Relaxed structures: Fddd TiSi2(111) on P21/m MoTe2(001)

6 cells of TiSi2(111) on 6 of MoTe2(001), with [1-10] along [1-20]; the film is strained by +0.1% and −1.7% in the plane and +0.5% along its normal. The learned potential PET-MAD placed the film on the substrate, for up to three pairs of terminations. DFT then relaxed up to 6 Å on each side of the interface, with the rest of the substrate held and the rest of the film rigid, and the same atoms of each slab alone.

The interface (24 Mo, 96 Si, 48 Te and 48 Ti atoms), relaxed in r2SCAN+rVV10:
216
Lattice="6.9945 6.3308 0 -6.9945 12.6615 0 0 0 40.32" pbc="T T F"
Te -2.618 5.041 6.581
Te 0.879 5.041 6.581
Te 4.376 5.041 6.581
Te -6.115 11.372 6.581
Te -2.618 11.372 6.581
Te 0.879 11.372 6.581
Te -0.872 1.897 7.151
Te -4.369 8.228 7.151
Te -0.872 8.228 7.151
Te 2.625 8.228 7.151
Te -4.369 14.559 7.151
Te -0.872 14.559 7.151
Mo -0.871 4.376 8.532
Mo 2.626 4.376 8.532
Mo -4.368 10.707 8.532
Mo -0.871 10.707 8.532
Mo 2.627 10.707 8.532
Mo -0.871 17.038 8.532
Mo -2.623 6.663 8.732
Mo 0.874 6.663 8.732
Mo 4.371 6.663 8.732
Mo -6.121 12.994 8.732
Mo -2.623 12.994 8.732
Mo 0.874 12.994 8.732
Te 0.875 2.803 10.081
Te -2.622 9.134 10.081
Te 0.875 9.134 10.081
Te 4.373 9.134 10.081
Te -2.622 15.465 10.081
Te 0.876 15.465 10.081
Te -0.874 5.999 10.681
Te 2.623 5.999 10.681
Te 6.12 5.999 10.681
Te -4.372 12.33 10.681
Te -0.874 12.33 10.681
Te 2.623 12.33 10.681
Te -0.867 9.626 13.648
Te -4.459 9.658 13.622
Te 2.622 3.347 13.675
Te -0.908 3.365 13.73
Te 2.636 9.652 13.705
Te -0.948 16.006 13.674
Te -6.177 12.816 14.243
Te -2.661 12.783 14.23
Te 0.796 12.796 14.183
Te 0.933 6.476 14.252
Te 4.333 6.471 14.331
Te -2.647 6.531 14.358
Mo -2.675 10.288 15.539
Mo 0.907 3.988 15.632
Mo 0.878 10.333 15.609
Mo 0.799 16.664 15.603
Mo 4.339 3.977 15.681
Mo 4.315 10.347 15.691
Mo -0.885 1.702 15.841
Mo -0.679 8.018 15.791
Mo -4.412 14.335 15.786
Mo -0.948 14.345 15.806
Mo 2.364 14.36 15.759
Mo 2.632 8.048 15.901
Te -4.419 11.864 17.141
Te -0.923 11.854 17.106
Te -0.844 5.543 17.16
Te 6.098 5.554 17.204
Te 2.537 11.926 17.201
Te 2.609 5.539 17.254
Te -2.677 8.576 17.538
Te 0.875 2.351 17.747
Te 4.428 8.733 17.837
Te 0.863 8.781 17.801
Te -2.694 14.876 17.775
Te 0.774 15.049 17.768
Si -0.651 5.024 20.039
Si -2.952 9.076 20.223
Si 0.539 12.233 20.205
Si -5.226 13.165 20.164
Si -1.814 16.592 20.29
Si 2.819 8.022 20.375
Si -0.476 1.194 20.932
Si 2.957 4.382 20.921
Si -2.854 5.426 20.892
Si -5.157 9.644 20.936
Si 0.596 8.593 20.962
Si -1.669 12.809 20.955
Ti 4.837 9.347 21.065
Ti -3.363 14.603 21.108
Ti 1.266 6.156 21.214
Ti -1.059 10.393 21.215
Ti 2.449 13.55 21.221
Ti 0.155 17.777 21.222
Ti 0.86 3.234 21.967
Ti 4.365 6.368 21.971
Ti -1.489 7.431 21.968
Ti 2.031 10.583 21.964
Ti -3.789 11.64 22.003
Ti -0.295 14.831 21.966
Si -0.877 5.009 22.527
Si -3.215 9.23 22.62
Si 0.31 12.404 22.587
Si -5.506 13.475 22.55
Si -2.019 16.612 22.629
Si 2.622 8.157 22.677
Si 5.673 8.395 23.325
Si -2.481 13.674 23.344
Si 2.185 5.224 23.369
Si -0.146 9.449 23.37
Si 3.353 12.598 23.36
Si 1.025 16.829 23.381
Si 2.83 2.857 23.627
Si 6.343 6.023 23.63
Si 0.479 7.067 23.639
Si 3.998 10.23 23.633
Si -1.828 11.299 23.642
Si 1.664 14.454 23.642
Si 0.105 4.083 24.588
Si 3.632 7.242 24.636
Si -2.223 8.302 24.628
Si 1.281 11.465 24.614
Si -4.55 12.527 24.6
Si -1.043 15.685 24.628
Ti 0.662 1.655 24.912
Ti 4.165 4.811 24.917
Ti -1.665 5.867 24.911
Ti 1.834 9.035 24.928
Ti -3.997 10.092 24.933
Ti -0.5 13.256 24.919
Ti 1.427 6.103 25.83
Ti 4.924 9.269 25.83
Ti -0.904 10.324 25.83
Ti 2.593 13.489 25.83
Ti -3.236 14.544 25.83
Ti 0.261 17.71 25.83
Si 2.012 3.673 26.168
Si 5.51 6.838 26.168
Si -0.319 7.893 26.168
Si 3.178 11.058 26.168
Si -2.651 12.114 26.168
Si 0.847 15.279 26.168
Si -0.746 4.939 27.096
Si 2.751 8.104 27.096
Si -3.078 9.159 27.096
Si 0.42 12.325 27.096
Si -5.409 13.38 27.096
Si -1.912 16.545 27.096
Si -0.091 2.563 27.38
Si 3.406 5.728 27.38
Si -2.422 6.783 27.38
Si 1.075 9.949 27.38
Si -4.754 11.004 27.38
Si -1.257 14.169 27.38
Si 2.981 2.775 28.304
Si 6.478 5.94 28.304
Si 0.649 6.996 28.304
Si 4.146 10.161 28.304
Si -1.682 11.216 28.304
Si 1.815 14.381 28.304
Ti 1.234 4.566 28.644
Ti 4.732 7.731 28.644
Ti -1.097 8.786 28.644
Ti 2.4 11.952 28.644
Ti -3.429 13.007 28.644
Ti 0.069 16.172 28.644
Ti 0.819 1.623 29.541
Ti 4.317 4.788 29.541
Ti -1.512 5.843 29.541
Ti 1.985 9.009 29.541
Ti -3.844 10.064 29.541
Ti -0.346 13.229 29.541
Si -0.978 3.418 29.861
Si 2.519 6.584 29.861
Si -3.309 7.639 29.861
Si 0.188 10.804 29.861
Si -5.641 11.859 29.861
Si -2.144 15.025 29.861
Si 2.154 3.603 30.833
Si 5.651 6.768 30.833
Si -0.177 7.823 30.833
Si 3.32 10.989 30.833
Si -2.509 12.044 30.833
Si 0.988 15.209 30.833
Si 0.481 5.443 31.105
Si 3.979 8.609 31.105
Si -1.85 9.664 31.105
Si 1.647 12.829 31.105
Si -4.182 13.884 31.105
Si -0.684 17.05 31.105
Si 0.071 2.505 31.84
Si 3.568 5.67 31.84
Si -2.26 6.725 31.84
Si 1.237 9.891 31.84
Si -4.592 10.946 31.84
Si -1.095 14.111 31.84
Ti -1.69 4.271 32.456
Ti 1.807 7.436 32.456
Ti -4.022 8.491 32.456
Ti -0.525 11.657 32.456
Ti -6.353 12.712 32.456
Ti -2.856 15.877 32.456
Ti 1.403 4.466 33.246
Ti 4.9 7.631 33.246
Ti -0.929 8.686 33.246
Ti 2.569 11.852 33.246
Ti -3.26 12.907 33.246
Ti 0.237 16.072 33.246
Si 2.105 2.053 33.605
Si 5.602 5.218 33.605
Si -0.226 6.274 33.605
Si 3.271 9.439 33.605
Si -2.558 10.494 33.605
Si 0.939 13.659 33.605
Si -0.148 2.594 34.182
Si 3.349 5.76 34.182
Si -2.479 6.815 34.182
Si 1.018 9.98 34.182
Si -4.811 11.035 34.182
Si -1.314 14.2 34.182

The strained slab of Fddd TiSi2(111) alone (96 Si and 48 Ti atoms), relaxed in r2SCAN+rVV10:
144
Lattice="6.9945 6.3308 0 -6.9945 12.6615 0 0 0 28" pbc="T T F"
Si -0.8 4.963 7.003
Si 2.697 8.128 7.003
Si -3.131 9.184 7.003
Si 0.366 12.349 7.003
Si -5.463 13.404 7.003
Si -1.966 16.569 7.003
Si -0.699 1.282 7.656
Si 2.798 4.447 7.656
Si -3.03 5.502 7.656
Si 0.467 8.667 7.656
Si -5.362 9.723 7.656
Si -1.865 12.888 7.656
Ti 1.133 6.245 7.979
Ti 4.63 9.411 7.979
Ti -1.199 10.466 7.979
Ti 2.298 13.631 7.979
Ti -3.53 14.686 7.979
Ti -0.033 17.851 7.979
Ti 0.731 3.273 8.74
Ti 4.228 6.438 8.74
Ti -1.601 7.493 8.74
Ti 1.897 10.659 8.74
Ti -3.932 11.714 8.74
Ti -0.435 14.879 8.74
Si -1.004 5.065 9.357
Si 2.494 8.231 9.357
Si -3.335 9.286 9.357
Si 0.162 12.451 9.357
Si -5.667 13.506 9.357
Si -2.169 16.672 9.357
Si 2.055 5.277 10.121
Si 5.552 8.442 10.121
Si -0.277 9.497 10.121
Si 3.221 12.663 10.121
Si -2.608 13.718 10.121
Si 0.889 16.883 10.121
Si 2.705 2.903 10.4
Si 6.203 6.069 10.399
Si 0.374 7.124 10.4
Si 3.871 10.289 10.4
Si -1.958 11.344 10.399
Si 1.54 14.51 10.399
Si -0.017 4.136 11.375
Si 3.481 7.302 11.375
Si -2.348 8.357 11.375
Si 1.149 11.522 11.375
Si -4.68 12.577 11.375
Si -1.182 15.743 11.375
Ti 0.53 1.703 11.682
Ti 4.027 4.869 11.682
Ti -1.801 5.924 11.682
Ti 1.696 9.089 11.682
Ti -4.133 10.144 11.682
Ti -0.636 13.31 11.682
Ti 1.294 6.16 12.595
Ti 4.792 9.325 12.595
Ti -1.037 10.381 12.595
Ti 2.46 13.546 12.595
Ti -3.369 14.601 12.595
Ti 0.129 17.766 12.595
Si 1.88 3.729 12.933
Si 5.377 6.895 12.933
Si -0.452 7.95 12.933
Si 3.045 11.115 12.933
Si -2.783 12.17 12.933
Si 0.714 15.336 12.933
Si -0.879 4.996 13.861
Si 2.619 8.161 13.861
Si -3.21 9.216 13.861
Si 0.287 12.382 13.861
Si -5.542 13.437 13.861
Si -2.045 16.602 13.861
Si -0.224 2.62 14.145
Si 3.274 5.785 14.145
Si -2.555 6.84 14.145
Si 0.942 10.005 14.145
Si -4.887 11.061 14.145
Si -1.389 14.226 14.145
Si 2.848 2.832 15.069
Si 6.345 5.997 15.069
Si 0.516 7.053 15.069
Si 4.014 10.218 15.069
Si -1.815 11.273 15.069
Si 1.682 14.438 15.069
Ti 1.102 4.623 15.409
Ti 4.599 7.788 15.409
Ti -1.23 8.843 15.409
Ti 2.267 12.009 15.409
Ti -3.561 13.064 15.409
Ti -0.064 16.229 15.409
Ti 0.687 1.68 16.305
Ti 4.184 4.845 16.305
Ti -1.645 5.9 16.305
Ti 1.852 9.066 16.305
Ti -3.976 10.121 16.305
Ti -0.479 13.286 16.305
Si -1.111 3.475 16.626
Si 2.387 6.641 16.626
Si -3.442 7.696 16.626
Si 0.055 10.861 16.626
Si -5.774 11.916 16.626
Si -2.277 15.082 16.626
Si 2.021 3.66 17.598
Si 5.519 6.825 17.598
Si -0.31 7.88 17.598
Si 3.187 11.046 17.598
Si -2.642 12.101 17.598
Si 0.856 15.266 17.598
Si 0.349 5.5 17.87
Si 3.846 8.665 17.87
Si -1.983 9.721 17.87
Si 1.514 12.886 17.87
Si -4.314 13.941 17.87
Si -0.817 17.106 17.87
Si -0.062 2.562 18.604
Si 3.436 5.727 18.604
Si -2.393 6.782 18.604
Si 1.104 9.948 18.604
Si -4.725 11.003 18.604
Si -1.227 14.168 18.604
Ti -1.823 4.328 19.221
Ti 1.674 7.493 19.221
Ti -4.154 8.548 19.221
Ti -0.657 11.713 19.221
Ti -6.486 12.769 19.221
Ti -2.989 15.934 19.221
Ti 1.27 4.523 20.01
Ti 4.767 7.688 20.01
Ti -1.061 8.743 20.01
Ti 2.436 11.909 20.01
Ti -3.393 12.964 20.01
Ti 0.104 16.129 20.01
Si 1.972 2.11 20.37
Si 5.47 5.275 20.37
Si -0.359 6.33 20.37
Si 3.138 9.496 20.37
Si -2.691 10.551 20.37
Si 0.807 13.716 20.37
Si -0.281 2.651 20.947
Si 3.217 5.816 20.947
Si -2.612 6.872 20.947
Si 0.885 10.037 20.947
Si -4.944 11.092 20.947
Si -1.446 14.257 20.947

The interface (24 Mo, 96 Si, 48 Te and 48 Ti atoms), relaxed in r2SCAN+rVV10:
216
Lattice="6.9945 6.3308 0 -6.9945 12.6615 0 0 0 40.32" pbc="T T F"
Te -0.874 3.628 6.619
Te 2.623 3.628 6.619
Te -4.371 9.959 6.619
Te -0.874 9.959 6.619
Te 2.623 9.959 6.619
Te -0.874 16.29 6.619
Te -2.623 6.771 7.191
Te 0.874 6.771 7.191
Te 4.371 6.771 7.191
Te -6.12 13.102 7.191
Te -2.623 13.102 7.191
Te 0.874 13.102 7.191
Mo 0.876 4.297 8.568
Mo 4.373 4.297 8.568
Mo -2.622 10.628 8.568
Mo 0.876 10.628 8.568
Mo 4.373 10.628 8.568
Mo 0.876 16.959 8.568
Mo -0.877 2.01 8.771
Mo -4.374 8.34 8.771
Mo -0.877 8.34 8.771
Mo 2.621 8.34 8.771
Mo -4.374 14.671 8.771
Mo -0.877 14.671 8.771
Te -0.881 5.863 10.118
Te 2.616 5.863 10.118
Te 6.113 5.863 10.118
Te -4.378 12.194 10.118
Te -0.881 12.194 10.118
Te 2.616 12.194 10.118
Te 0.874 2.672 10.721
Te -2.623 9.003 10.721
Te 0.874 9.003 10.721
Te 4.372 9.003 10.721
Te -2.623 15.334 10.721
Te 0.874 15.334 10.721
Te -2.645 6.34 13.706
Te 0.863 6.36 13.723
Te 4.352 6.363 13.708
Te -6.139 12.696 13.672
Te -2.615 12.665 13.687
Te 0.889 12.661 13.719
Te -4.383 9.571 14.247
Te -0.9 3.254 14.298
Te 2.609 3.255 14.273
Te -0.872 9.561 14.312
Te 2.63 9.582 14.311
Te -0.866 15.902 14.27
Mo 6.121 5.724 15.641
Mo -4.396 12.044 15.615
Mo -0.904 5.732 15.664
Mo 2.624 5.714 15.67
Mo -0.864 12.045 15.66
Mo 2.634 12.047 15.696
Mo 0.847 1.687 15.818
Mo -2.687 8.016 15.814
Mo 0.89 14.344 15.829
Mo -2.651 14.352 15.786
Mo 0.917 8.012 15.855
Mo 4.363 8.009 15.859
Te 0.851 4.152 17.216
Te 4.377 4.151 17.181
Te -2.664 10.484 17.164
Te 0.876 10.484 17.243
Te 4.379 10.489 17.245
Te 0.858 16.82 17.193
Te -4.382 13.682 17.73
Te -0.896 13.741 17.729
Te 2.62 7.347 17.819
Te -0.896 7.435 17.751
Te 6.127 7.359 17.782
Te 2.613 13.748 17.817
Si 5.09 4.97 20.324
Si -3.029 10.359 20.282
Si 1.62 1.882 20.435
Si -0.697 6.101 20.405
Si 2.754 9.32 20.408
Si 0.407 13.469 20.471
Si 0.533 9.822 21.044
Si -5.255 10.872 21.046
Si -0.604 2.438 21.107
Si 2.915 5.598 21.113
Si -2.921 6.638 21.123
Si -1.812 14.034 21.141
Ti -4.609 8.448 21.303
Ti -6.984 12.653 21.341
Ti -2.283 4.229 21.358
Ti 1.212 7.393 21.39
Ti -1.146 11.607 21.406
Ti -3.471 15.838 21.406
Ti -1.543 8.657 22.131
Ti -0.382 16.034 22.129
Ti 0.788 4.44 22.158
Ti 4.275 7.613 22.154
Ti 1.937 11.816 22.151
Ti -3.898 12.875 22.16
Si 4.878 5.183 22.735
Si -3.29 10.447 22.719
Si 1.377 2.021 22.791
Si -0.946 6.235 22.776
Si 2.535 9.392 22.772
Si 0.216 13.62 22.813
Si -1.401 3.284 23.535
Si 2.101 6.442 23.548
Si -3.737 7.506 23.519
Si -0.23 10.654 23.537
Si -6.061 11.721 23.517
Si -2.558 14.885 23.548
Si 2.755 4.074 23.816
Si 6.24 7.233 23.807
Si 0.413 8.29 23.814
Si 3.908 11.457 23.808
Si -1.925 12.509 23.814
Si 1.585 15.683 23.804
Si 0.029 5.305 24.794
Si 3.529 8.468 24.788
Si -2.309 9.525 24.772
Si 1.199 12.682 24.798
Si -4.638 13.741 24.801
Si -1.138 16.909 24.777
Ti 0.574 2.87 25.099
Ti 4.08 6.036 25.097
Ti -1.76 7.091 25.095
Ti 1.744 10.254 25.095
Ti -4.087 11.309 25.087
Ti -0.586 14.476 25.104
Ti -2.157 4.159 26.007
Ti 1.34 7.325 26.007
Ti -4.489 8.38 26.007
Ti -0.992 11.545 26.007
Ti -6.82 12.6 26.007
Ti -3.323 15.766 26.007
Si 1.925 4.894 26.345
Si 5.423 8.059 26.345
Si -0.406 9.114 26.345
Si 3.091 12.28 26.345
Si -2.738 13.335 26.345
Si 0.76 16.5 26.345
Si 1.498 1.94 27.273
Si 4.996 5.105 27.273
Si -0.833 6.16 27.273
Si 2.664 9.326 27.273
Si -3.165 10.381 27.273
Si 0.333 13.546 27.273
Si -0.178 3.784 27.557
Si 3.319 6.949 27.557
Si -2.509 8.005 27.557
Si 0.988 11.17 27.557
Si -4.841 12.225 27.557
Si -1.344 15.39 27.557
Si 2.894 3.997 28.481
Si 6.391 7.162 28.481
Si 0.562 8.217 28.481
Si 4.059 11.382 28.481
Si -1.769 12.438 28.481
Si 1.728 15.603 28.481
Ti 1.147 5.787 28.821
Ti 4.644 8.953 28.821
Ti -1.184 10.008 28.821
Ti 2.313 13.173 28.821
Ti -3.516 14.228 28.821
Ti -0.018 17.394 28.821
Ti 0.732 2.844 29.717
Ti 4.229 6.01 29.717
Ti -1.599 7.065 29.717
Ti 1.898 10.23 29.717
Ti -3.931 11.285 29.717
Ti -0.433 14.451 29.717
Si -1.065 4.64 30.038
Si 2.432 7.805 30.038
Si -3.397 8.86 30.038
Si 0.101 12.026 30.038
Si -5.728 13.081 30.038
Si -2.231 16.246 30.038
Si 2.067 4.824 31.01
Si 5.564 7.989 31.01
Si -0.264 9.045 31.01
Si 3.233 12.21 31.01
Si -2.596 13.265 31.01
Si 0.901 16.43 31.01
Si 0.394 6.665 31.282
Si 3.892 9.83 31.282
Si -1.937 10.885 31.282
Si 1.56 14.05 31.282
Si -4.269 15.106 31.282
Si -0.771 18.271 31.282
Si -0.016 3.726 32.016
Si 3.481 6.892 32.016
Si -2.348 7.947 32.016
Si 1.15 11.112 32.016
Si -4.679 12.167 32.016
Si -1.182 15.333 32.016
Ti 0.554 1.272 32.633
Ti 4.051 4.437 32.633
Ti -1.777 5.492 32.633
Ti 1.72 8.657 32.633
Ti -4.109 9.713 32.633
Ti -0.612 12.878 32.633
Ti 1.316 5.687 33.422
Ti 4.813 8.853 33.422
Ti -1.016 9.908 33.422
Ti 2.482 13.073 33.422
Ti -3.347 14.128 33.422
Ti 0.15 17.294 33.422
Si 2.018 3.274 33.782
Si 5.515 6.44 33.782
Si -0.314 7.495 33.782
Si 3.184 10.66 33.782
Si -2.645 11.716 33.782
Si 0.852 14.881 33.782
Si -0.235 3.816 34.359
Si 3.262 6.981 34.359
Si -2.567 8.036 34.359
Si 0.931 11.201 34.359
Si -4.898 12.257 34.359
Si -1.401 15.422 34.359
